Relaxed structures: Pnma PtGe(011) on P63/mmc Mg(0001)

3 cells of PtGe(011) on 15 of Mg(0001), with [11-1] along [1-210]; the film is strained by +3.0% and +1.0% in the plane and −1.8% along its normal. The learned potential PET-MAD placed the film on the substrate, for up to three pairs of terminations. DFT then relaxed up to 6 Å on each side of the interface, with the rest of the substrate held and the rest of the film rigid, and the same atoms of each slab alone.

The interface (48 Ge, 75 Mg and 48 Pt atoms), relaxed in r2SCAN+rVV10:
171
Lattice="-4.7126 -8.1625 0 10.9962 -8.1625 0 0 0 38.4" pbc="T T F"
Mg 3.142 -12.697 7.556
Mg 6.284 -12.697 7.556
Mg -1.571 -9.976 7.556
Mg 1.571 -9.976 7.556
Mg 4.713 -9.976 7.556
Mg 7.855 -9.976 7.556
Mg -3.142 -7.255 7.556
Mg 0 -7.255 7.556
Mg 3.142 -7.255 7.556
Mg 6.284 -7.255 7.556
Mg 9.425 -7.255 7.556
Mg -1.571 -4.534 7.556
Mg 1.571 -4.534 7.556
Mg 4.713 -4.534 7.556
Mg 0 -1.814 7.556
Mg 6.285 -14.512 10.172
Mg 1.572 -11.791 10.172
Mg 4.714 -11.791 10.172
Mg 7.856 -11.791 10.172
Mg -3.14 -9.07 10.172
Mg 0.001 -9.07 10.172
Mg 3.143 -9.07 10.172
Mg 6.285 -9.07 10.172
Mg 9.427 -9.07 10.172
Mg -1.57 -6.35 10.172
Mg 1.572 -6.35 10.172
Mg 4.714 -6.35 10.172
Mg 7.856 -6.35 10.172
Mg 0.001 -3.629 10.172
Mg 3.143 -3.629 10.172
Mg 3.142 -12.697 12.769
Mg 6.284 -12.697 12.769
Mg -1.571 -9.976 12.769
Mg 1.571 -9.976 12.769
Mg 4.713 -9.976 12.769
Mg 7.854 -9.976 12.769
Mg -3.142 -7.256 12.769
Mg 0 -7.256 12.769
Mg 3.142 -7.256 12.769
Mg 6.284 -7.256 12.769
Mg 9.425 -7.256 12.769
Mg -1.571 -4.535 12.769
Mg 1.571 -4.535 12.769
Mg 4.713 -4.535 12.769
Mg 0 -1.814 12.769
Mg -0.085 -3.64 15.124
Mg 6.354 -9.027 15.238
Mg 3.191 -3.57 15.22
Mg -1.562 -6.426 15.251
Mg 4.646 -6.315 15.279
Mg 7.856 -6.322 15.285
Mg 6.254 -14.528 15.374
Mg 1.597 -11.808 15.39
Mg 4.677 -11.849 15.432
Mg -3.198 -9.162 15.404
Mg 0.06 -9.011 15.379
Mg 3.246 -9.027 15.418
Mg 7.723 -11.787 15.533
Mg 9.411 -9.178 15.516
Mg 1.565 -6.315 15.582
Mg 1.439 -3.917 17.524
Mg 6.148 -7.076 17.635
Mg -1.369 -4.651 17.568
Mg -3.074 -7.228 17.738
Mg 5.339 -10.084 17.768
Mg 1.685 -9.985 17.78
Mg 9.156 -7.337 17.82
Mg 4.443 -4.583 17.815
Mg -1.449 -9.79 17.886
Mg 3.071 -12.761 18.275
Mg 0.158 -7.349 18.374
Mg 6.337 -12.87 18.497
Mg 3.282 -7.416 18.545
Mg 8.339 -10.494 18.608
Mg 0.228 -1.544 18.668
Ge 3.642 -10.457 19.747
Ge 6.872 -8.467 19.696
Ge 1.7 -5.353 19.656
Ge 0.203 -11.053 19.841
Ge 6.088 -15.445 19.907
Ge -2.029 -5.791 19.86
Pt 2.35 -2.975 19.936
Pt -0.447 -3.785 20.064
Pt -2.518 -8.309 20.269
Pt 6.124 -10.765 20.372
Pt 1.724 -9.035 20.387
Pt 8.367 -6.519 20.355
Pt 4.109 -5.226 20.564
Pt 4.574 -8.171 20.846
Pt 2.226 -12.253 20.91
Pt 9.4 -9.279 20.852
Pt 0.116 -6.707 21.014
Pt 6.896 -13.424 21.151
Ge 4.609 -12.517 21.639
Ge 8.377 -11.461 21.579
Ge -0.582 -9.04 21.619
Ge 6.143 -6.354 21.631
Ge 0.703 -1.808 21.568
Ge 2.554 -7.006 21.744
Ge 1.94 -10.395 22.729
Ge 5.586 -9.714 22.729
Ge 8.755 -7.625 22.715
Ge -3.294 -7.048 22.714
Ge -0.218 -4.876 22.702
Ge 3.476 -4.208 22.766
Pt 8.002 -9.85 23.603
Pt 3.53 -8.558 23.636
Pt 5.877 -4.476 23.639
Pt 1.401 -3.118 23.592
Pt 5.596 -13.989 23.656
Pt -0.924 -7.162 23.66
Pt -2.558 -4.627 23.835
Pt 4.003 -11.522 23.92
Pt -0.493 -10.136 23.861
Pt 6.348 -7.406 23.921
Pt -0.168 -0.641 23.892
Pt 1.896 -6.051 23.971
Ge 3.222 -13.76 24.772
Ge 6.379 -11.715 24.783
Ge -2.523 -8.994 24.783
Ge 1.128 -8.319 24.772
Ge 4.284 -6.273 24.783
Ge -0.967 -2.877 24.772
Ge 0.573 -11.688 25.842
Ge 7.38 -8.967 25.842
Ge -1.522 -6.246 25.842
Ge 5.822 -15.083 25.854
Ge 3.727 -9.642 25.854
Ge 1.633 -4.2 25.854
Pt 7.411 -13.28 26.735
Pt 2.95 -11.887 26.726
Pt 9.757 -9.167 26.726
Pt 5.316 -7.838 26.735
Pt 0.855 -6.446 26.726
Pt 3.222 -2.397 26.735
Pt 5.808 -10.738 26.995
Pt 1.379 -9.423 26.982
Pt -3.094 -8.017 26.995
Pt 8.186 -6.702 26.982
Pt 3.714 -5.296 26.995
Pt -0.716 -3.981 26.982
Ge 5.01 -12.978 27.836
Ge 8.201 -11.051 27.839
Ge -0.701 -8.33 27.839
Ge 2.916 -7.537 27.836
Ge 6.106 -5.609 27.839
Ge 0.821 -2.095 27.836
Ge 2.287 -10.993 29.048
Ge 9.094 -8.272 29.048
Ge 0.192 -5.551 29.048
Ge 5.437 -8.961 29.053
Ge -3.465 -6.24 29.053
Ge 3.342 -3.519 29.053
Pt 4.71 -11.264 29.786
Pt 0.212 -9.802 29.781
Pt -4.191 -8.543 29.786
Pt 7.019 -7.081 29.781
Pt 2.616 -5.822 29.786
Pt -1.882 -4.36 29.781
Pt 5.117 -14.177 29.972
Pt 7.482 -10.109 29.99
Pt 3.023 -8.735 29.972
Pt -1.42 -7.388 29.99
Pt 5.387 -4.667 29.99
Pt 0.928 -3.294 29.972
Ge 3.067 -12.999 30.873
Ge 6.755 -12.39 30.879
Ge -2.147 -9.669 30.879
Ge 0.973 -7.557 30.873
Ge 4.66 -6.948 30.879
Ge -1.122 -2.115 30.873

The strained slab of Pnma PtGe(011) alone (48 Ge and 48 Pt atoms), relaxed in r2SCAN+rVV10:
96
Lattice="-4.7126 -8.1625 0 10.9962 -8.1625 0 0 0 25.6" pbc="T T F"
Ge 6.045 -15.765 7.145
Ge 3.95 -10.324 7.145
Ge 1.856 -4.882 7.145
Ge 0.28 -11.039 7.166
Ge 7.087 -8.318 7.166
Ge -1.815 -5.597 7.166
Pt 6.317 -10.528 8.184
Pt 1.912 -9.235 8.179
Pt -2.585 -7.808 8.184
Pt 8.719 -6.514 8.179
Pt 4.222 -5.087 8.184
Pt -0.183 -3.793 8.179
Pt 6.761 -13.587 8.346
Pt 4.666 -8.146 8.346
Pt 2.572 -2.704 8.346
Pt 2.259 -12.138 8.356
Pt 9.066 -9.417 8.356
Pt 0.164 -6.697 8.356
Ge 4.688 -12.381 8.999
Ge 8.371 -11.731 8.992
Ge -0.53 -9.01 8.992
Ge 2.593 -6.94 8.999
Ge 6.277 -6.289 8.992
Ge 0.499 -1.498 8.999
Ge 1.968 -10.427 10.298
Ge 5.564 -9.604 10.303
Ge 8.775 -7.706 10.298
Ge -3.337 -6.883 10.302
Ge -0.127 -4.985 10.298
Ge 3.47 -4.162 10.303
Pt 5.587 -13.985 11.142
Pt 7.945 -9.908 11.124
Pt 3.493 -8.543 11.142
Pt -0.956 -7.188 11.124
Pt 5.851 -4.467 11.124
Pt 1.398 -3.102 11.142
Pt -0.462 -10.078 11.344
Pt 6.345 -7.357 11.344
Pt -2.556 -4.636 11.344
Pt 4.025 -11.538 11.361
Pt 1.93 -6.096 11.36
Pt -0.165 -0.655 11.36
Ge 3.225 -13.757 12.26
Ge 6.382 -11.712 12.271
Ge -2.52 -8.991 12.271
Ge 1.131 -8.316 12.26
Ge 4.287 -6.271 12.271
Ge -0.964 -2.874 12.26
Ge 5.825 -15.08 13.342
Ge 0.576 -11.685 13.33
Ge 3.731 -9.639 13.342
Ge 7.383 -8.964 13.33
Ge -1.518 -6.243 13.33
Ge 1.636 -4.197 13.342
Pt 7.414 -13.277 14.223
Pt 2.953 -11.885 14.214
Pt 9.76 -9.164 14.214
Pt 5.32 -7.835 14.223
Pt 0.859 -6.443 14.214
Pt 3.225 -2.394 14.223
Pt 5.811 -10.735 14.483
Pt 1.382 -9.42 14.47
Pt -3.09 -8.014 14.483
Pt 8.189 -6.699 14.47
Pt 3.717 -5.293 14.483
Pt -0.713 -3.979 14.47
Ge 5.014 -12.976 15.324
Ge 8.204 -11.048 15.327
Ge -0.698 -8.327 15.327
Ge 2.919 -7.534 15.324
Ge 6.11 -5.606 15.327
Ge 0.825 -2.092 15.324
Ge 2.29 -10.99 16.536
Ge 5.44 -8.958 16.541
Ge 9.097 -8.269 16.536
Ge -3.462 -6.237 16.541
Ge 0.196 -5.549 16.536
Ge 3.346 -3.516 16.541
Pt 4.713 -11.261 17.274
Pt 0.216 -9.799 17.269
Pt -4.188 -8.54 17.274
Pt 7.023 -7.078 17.269
Pt 2.619 -5.819 17.274
Pt -1.879 -4.357 17.269
Pt 5.121 -14.174 17.46
Pt 7.485 -10.106 17.478
Pt 3.026 -8.732 17.46
Pt -1.416 -7.385 17.478
Pt 5.391 -4.664 17.478
Pt 0.932 -3.291 17.46
Ge 3.07 -12.996 18.361
Ge 6.758 -12.387 18.367
Ge -2.144 -9.666 18.367
Ge 0.976 -7.554 18.361
Ge 4.663 -6.945 18.367
Ge -1.119 -2.112 18.361
